Relaxed crystal structures

Hf4TiC5 (I4/m), relaxed in r2SCAN:
{"group": "I4/m", "cell": {"a": 7.248, "c": 4.592}, "sites": [["Hf", "8h", 0.2013, 0.3999, 0], ["Ti", "2a", 0, 0, 0], ["C", "2b", 0, 0, 0.5], ["C", "8h", 0.0987, 0.7049, 0]]}

Hf6C5O (C2/m), relaxed in r2SCAN:
{"group": "C2/m", "cell": {"a": 5.67, "b": 9.816, "c": 5.668, "beta": 109.55}, "sites": [["Hf", "4i", 0.2434, 0, 0.7581], ["Hf", "8j", 0.2446, 0.1711, 0.2469], ["C", "2a", 0, 0, 0], ["C", "4g", 0, 0.3332, 0], ["C", "4h", 0, 0.1671, 0.5], ["O", "2d", 0, 0.5, 0.5]]}

Hf3SiC (Cmcm), relaxed in r2SCAN:
{"group": "Cmcm", "cell": {"a": 3.426, "b": 11.041, "c": 8.672}, "sites": [["Hf", "4c", 0, 0.0568, 0.25], ["Hf", "8f", 0, 0.3684, 0.0514], ["Si", "4c", 0, 0.7485, 0.25], ["C", "4a", 0, 0, 0]]}
